Relaxed surfaces of Ti23N30 (C2/m)

Miller indices refer to the conventional cell with roughly a = 15.9 Å, b = 3.0 Å, c = 24.6 Å, beta = 107.3°. A slab's termination, or an adsorbate's site, needn't be the most stable one. Unless it was free, the lattice is the bulk crystal's, which may come from another functional.

A (001) slab (30 N and 23 Ti atoms), relaxed in RPBE:
53
Lattice="3.0001 0 0 -1.5001 8.0347 0 0 0 37.6697" pbc="T T F"
N 1.5 6.917 7.387
Ti 0 5.782 7.908
N 1.5 4.19 8.075
Ti 0 2.973 8.638
N 1.5 1.453 8.835
Ti 1.5 7.989 8.971
N 0 6.695 9.595
N 0 3.206 10.529
Ti 1.5 1.864 11.061
N 0 0.431 11.236
Ti 0 7.031 11.559
N 1.5 5.624 12.036
Ti 0 4.155 12.239
N 1.5 2.848 12.782
N 0 7.398 13.684
Ti 1.5 6.126 14.161
N 0 4.627 14.401
Ti 1.5 3.229 14.736
N 0 1.786 15.204
Ti 1.5 0.297 15.37
N 1.5 7.042 15.939
N 1.5 3.55 16.925
Ti 0 2.326 17.224
N 1.5 0.756 17.625
Ti 1.5 7.285 17.855
N 0 5.902 18.421
Ti 1.5 4.379 18.835
N 0 2.857 19.249
Ti 1.5 1.474 19.814
N 1.5 8.003 20.045
Ti 0 6.433 20.446
N 1.5 5.209 20.745
N 1.5 1.717 21.731
Ti 0 0.427 22.3
N 0 6.973 22.465
Ti 1.5 5.53 22.934
N 0 4.132 23.269
Ti 1.5 2.632 23.509
N 0 1.361 23.986
N 1.5 5.911 24.888
Ti 0 4.604 25.431
N 1.5 3.135 25.634
Ti 0 1.728 26.11
N 1.5 0.293 26.433
Ti 1.5 6.895 26.609
N 0 5.553 27.141
N 0 2.064 28.075
Ti 1.5 0.77 28.698
N 1.5 7.306 28.835
Ti 0 5.786 29.032
N 1.5 4.569 29.595
Ti 0 2.977 29.762
N 1.5 1.842 30.283

A (001) slab with Cl added as an adsorbate (1 Cl, 60 N and 46 Ti atoms), relaxed in RPBE with the first 54 atoms held:
107
Lattice="6.0002 0 0 -1.5001 8.0347 0 0 0 37.6697" pbc="T T F"
N 1.5 6.917 6.137
N 4.5 6.917 6.137
Ti 0 5.782 6.658
Ti 3 5.782 6.658
N 1.5 4.19 6.825
N 4.5 4.19 6.825
Ti 0 2.973 7.388
Ti 3 2.973 7.388
N 1.5 1.453 7.585
N 4.5 1.453 7.585
Ti 1.5 7.989 7.721
Ti 4.5 7.989 7.721
N 0 6.695 8.345
N 3 6.695 8.345
N 0 3.206 9.279
N 3 3.206 9.279
Ti 1.5 1.864 9.811
Ti 4.5 1.864 9.811
N 0 0.431 9.986
N 3 0.431 9.986
Ti 0 7.031 10.309
Ti 3 7.031 10.309
N 1.5 5.624 10.786
N 4.5 5.624 10.786
Ti 0 4.155 10.989
Ti 3 4.155 10.989
N 1.5 2.848 11.532
N 4.5 2.848 11.532
N 0 7.398 12.434
N 3 7.398 12.434
Ti 1.5 6.126 12.911
Ti 4.5 6.126 12.911
N 0 4.627 13.151
N 3 4.627 13.151
Ti 1.5 3.229 13.486
Ti 4.5 3.229 13.486
N 0 1.786 13.954
N 3 1.786 13.954
Ti 1.5 0.297 14.12
Ti 4.5 0.297 14.12
N 1.5 7.042 14.689
N 4.5 7.042 14.689
N 1.5 3.55 15.675
N 4.5 3.55 15.675
Ti 0 2.326 15.974
Ti 3 2.326 15.974
N 1.5 0.756 16.375
N 4.5 0.756 16.375
Ti 1.5 7.285 16.605
Ti 4.5 7.285 16.605
N 0 5.902 17.171
N 3 5.902 17.171
Ti 1.5 4.379 17.585
Ti 4.5 4.379 17.585
N 0 2.852 17.994
N 3 2.852 17.994
Ti 1.5 1.474 18.569
Ti 4.501 1.475 18.572
N 1.5 8.002 18.794
N 4.5 8.002 18.793
Ti 0 6.423 19.206
Ti 3 6.424 19.203
N 1.5 5.202 19.474
N 4.5 5.202 19.476
N 1.499 1.709 20.482
N 4.5 1.708 20.483
Ti 3.001 0.434 21.05
Ti 0 0.434 21.052
N 0 6.97 21.215
N 3 6.97 21.217
Ti 1.503 5.532 21.736
Ti 4.498 5.529 21.732
N 0 4.14 22.019
N 3 4.146 22.02
Ti 1.499 2.634 22.285
Ti 4.5 2.633 22.297
N 0.001 1.374 22.729
N 2.999 1.375 22.728
N 1.489 5.891 23.659
N 4.511 5.893 23.658
Ti -0.002 4.637 24.208
Ti 3.002 4.635 24.242
N 1.499 3.122 24.387
N 4.502 3.126 24.38
Ti 0.011 1.721 24.893
Ti 2.987 1.708 24.888
N 1.5 0.324 25.186
N 4.5 0.293 25.197
Ti 1.542 6.862 25.475
Ti 4.459 6.867 25.47
N -0.001 5.55 25.926
N 3.001 5.601 25.902
N -0.01 2.076 26.825
N 3.009 2.075 26.817
Ti 1.498 0.781 27.444
Ti 4.502 0.786 27.474
N 1.469 7.324 27.564
N 4.53 7.325 27.565
Ti 0 5.811 27.812
Ti 3.004 5.85 28.218
N 1.498 4.569 28.355
N 4.504 4.576 28.36
Ti 0.004 2.995 28.529
Ti 2.995 2.992 28.509
N 1.502 1.863 29.024
N 4.498 1.869 29.027
Cl 2.997 6.59 30.393

A (001) slab (60 N and 46 Ti atoms), relaxed in RPBE with the first 54 atoms held:
106
Lattice="6.0002 0 0 -1.5001 8.0347 0 0 0 37.6697" pbc="T T F"
N 1.5 6.917 6.137
N 4.5 6.917 6.137
Ti 0 5.782 6.658
Ti 3 5.782 6.658
N 1.5 4.19 6.825
N 4.5 4.19 6.825
Ti 0 2.973 7.388
Ti 3 2.973 7.388
N 1.5 1.453 7.585
N 4.5 1.453 7.585
Ti 1.5 7.989 7.721
Ti 4.5 7.989 7.721
N 0 6.695 8.345
N 3 6.695 8.345
N 0 3.206 9.279
N 3 3.206 9.279
Ti 1.5 1.864 9.811
Ti 4.5 1.864 9.811
N 0 0.431 9.986
N 3 0.431 9.986
Ti 0 7.031 10.309
Ti 3 7.031 10.309
N 1.5 5.624 10.786
N 4.5 5.624 10.786
Ti 0 4.155 10.989
Ti 3 4.155 10.989
N 1.5 2.848 11.532
N 4.5 2.848 11.532
N 0 7.398 12.434
N 3 7.398 12.434
Ti 1.5 6.126 12.911
Ti 4.5 6.126 12.911
N 0 4.627 13.151
N 3 4.627 13.151
Ti 1.5 3.229 13.486
Ti 4.5 3.229 13.486
N 0 1.786 13.954
N 3 1.786 13.954
Ti 1.5 0.297 14.12
Ti 4.5 0.297 14.12
N 1.5 7.042 14.689
N 4.5 7.042 14.689
N 1.5 3.55 15.675
N 4.5 3.55 15.675
Ti 0 2.326 15.974
Ti 3 2.326 15.974
N 1.5 0.756 16.375
N 4.5 0.756 16.375
Ti 1.5 7.285 16.605
Ti 4.5 7.285 16.605
N 0 5.902 17.171
N 3 5.902 17.171
Ti 1.5 4.379 17.585
Ti 4.5 4.379 17.585
N 0 2.852 17.998
N 3 2.853 17.998
Ti 1.5 1.476 18.558
Ti 4.5 1.476 18.558
N 1.5 7.996 18.792
N 4.5 7.996 18.791
Ti 0 6.433 19.19
Ti 3 6.433 19.19
N 1.5 5.203 19.493
N 4.5 5.203 19.493
N 1.499 1.711 20.475
N 4.5 1.711 20.475
Ti 0 0.419 21.041
Ti 2.999 0.418 21.04
N 0 6.966 21.208
N 3 6.965 21.209
Ti 1.5 5.52 21.668
Ti 4.499 5.52 21.667
N 0 4.123 22.009
N 3 4.123 22.009
Ti 1.5 2.623 22.252
Ti 4.5 2.623 22.251
N -0.001 1.351 22.729
N 3 1.352 22.729
N 1.5 5.897 23.628
N 4.499 5.897 23.628
Ti -0.001 4.595 24.166
Ti 3 4.595 24.167
N 1.499 3.122 24.374
N 4.5 3.122 24.374
Ti -0.001 1.716 24.847
Ti 2.999 1.714 24.848
N 1.499 0.281 25.172
N 4.499 0.281 25.173
Ti 4.5 6.879 25.349
Ti 1.499 6.879 25.35
N -0.001 5.54 25.88
N 2.999 5.541 25.879
N -0.001 2.049 26.815
N 2.999 2.052 26.813
Ti 1.499 0.757 27.439
Ti 4.499 0.758 27.436
N 1.5 7.293 27.575
N 4.498 7.293 27.576
Ti -0.001 5.772 27.773
Ti 2.999 5.777 27.77
N 1.499 4.556 28.333
N 4.5 4.556 28.333
Ti -0.001 2.961 28.504
Ti 2.999 2.964 28.501
N 1.5 1.828 29.023
N 4.499 1.828 29.022
